Relaxed structures from a DFT study of Sn on P's site in free-standing monolayer phosphorene

They can include metastable forms and reference structures, such as a clean host or a free molecule. Learned potentials proposed many of the starting structures, and made any amorphous part.

A slab (P143Sn, charge -1), relaxed in rev-vdW-DF2:
144
Lattice="19.8523 0 0 0 27.2467 0 0 0 18" pbc="T T F"
P 8.272 2.696 7.547
P 11.58 2.696 7.547
P 8.271 7.229 7.549
P 11.582 7.229 7.549
P 9.926 8.721 7.55
P 1.651 11.727 7.549
P 4.957 11.734 7.538
P 8.27 11.742 7.53
P 11.582 11.742 7.53
P 14.896 11.734 7.538
P 18.201 11.727 7.549
P 0 13.222 7.541
P 3.301 13.225 7.535
P 6.61 13.23 7.526
P 9.926 13.235 7.522
P 13.242 13.23 7.526
P 16.551 13.225 7.535
P 1.652 16.275 7.52
P 4.957 16.272 7.514
P 8.27 16.265 7.507
P 11.582 16.265 7.507
P 14.896 16.272 7.514
P 18.201 16.275 7.52
P 0 17.772 7.515
P 3.305 17.769 7.513
P 6.616 17.761 7.505
P 9.926 17.757 7.499
P 13.236 17.761 7.505
P 16.547 17.769 7.512
P 1.652 20.828 7.536
P 4.963 20.803 7.518
P 8.269 20.804 7.51
P 11.584 20.804 7.51
P 14.89 20.803 7.518
P 18.2 20.828 7.536
P 0 22.325 7.54
P 3.317 22.309 7.545
P 6.615 22.299 7.518
P 9.926 22.293 7.511
P 13.238 22.299 7.517
P 16.535 22.309 7.545
P 8.267 25.337 7.531
P 11.585 25.337 7.531
P 9.926 26.828 7.52
P 4.969 2.683 7.607
P 14.883 2.683 7.607
P 6.613 4.182 7.581
P 9.926 4.187 7.552
P 13.24 4.182 7.581
P 1.649 7.168 7.622
P 4.965 7.208 7.574
P 14.887 7.208 7.574
P 18.203 7.168 7.622
P 0 8.665 7.605
P 3.291 8.677 7.588
P 6.611 8.717 7.555
P 13.241 8.717 7.555
P 16.561 8.677 7.588
P 1.65 25.398 7.607
P 4.933 25.385 7.608
P 14.919 25.385 7.608
P 18.202 25.398 7.607
P 6.62 26.838 7.558
P 13.233 26.838 7.558
P 3.293 4.157 7.651
P 16.559 4.157 7.651
P 3.299 26.895 7.683
P 16.553 26.895 7.683
P 1.67 2.619 7.826
P 18.182 2.618 7.827
P 0 4.087 7.757
P 0 26.848 7.881
P 9.926 0.382 9.637
P 6.615 14.014 9.648
P 9.926 14.013 9.645
P 13.237 14.014 9.648
P 1.654 15.509 9.65
P 4.961 15.507 9.644
P 8.271 15.505 9.637
P 11.581 15.505 9.637
P 14.891 15.508 9.643
P 18.199 15.509 9.65
P 0 18.543 9.643
P 3.308 18.542 9.639
P 6.62 18.53 9.631
P 9.926 18.531 9.624
P 13.233 18.53 9.631
P 16.544 18.542 9.639
P 4.969 20.027 9.641
P 8.273 20.023 9.633
P 11.58 20.023 9.633
P 14.883 20.027 9.641
P 6.628 23.057 9.65
P 9.926 23.057 9.638
P 13.224 23.057 9.65
P 6.674 0.383 9.67
P 13.178 0.383 9.67
P 5.051 1.877 9.719
P 8.301 1.878 9.657
P 11.552 1.878 9.657
P 14.801 1.877 9.719
P 6.631 4.967 9.703
P 9.926 4.966 9.676
P 13.221 4.967 9.703
P 4.981 6.463 9.704
P 8.279 6.46 9.676
P 11.573 6.46 9.676
P 14.872 6.463 9.704
P 0 9.48 9.716
P 3.31 9.482 9.703
P 6.621 9.493 9.678
P 9.926 9.497 9.673
P 13.232 9.493 9.678
P 16.542 9.482 9.703
P 1.654 10.973 9.684
P 4.961 10.979 9.671
P 8.272 10.989 9.662
P 11.581 10.989 9.662
P 14.892 10.979 9.671
P 18.198 10.973 9.684
P 0 14.015 9.66
P 3.307 14.015 9.656
P 16.546 14.015 9.656
P 1.654 20.036 9.656
P 18.199 20.036 9.656
P 3.333 23.033 9.686
P 16.52 23.033 9.686
P 0 23.077 9.674
P 1.685 24.539 9.684
P 4.974 24.544 9.709
P 14.878 24.544 9.709
P 18.167 24.539 9.684
P 8.277 24.55 9.651
P 11.575 24.55 9.651
P 3.382 0.442 9.821
P 16.47 0.442 9.821
P 0 4.945 9.839
P 3.342 4.955 9.764
P 16.511 4.955 9.764
P 1.668 6.434 9.765
P 18.184 6.434 9.765
P 1.824 1.99 9.968
P 18.028 1.99 9.968
Sn 0 0.181 10.501
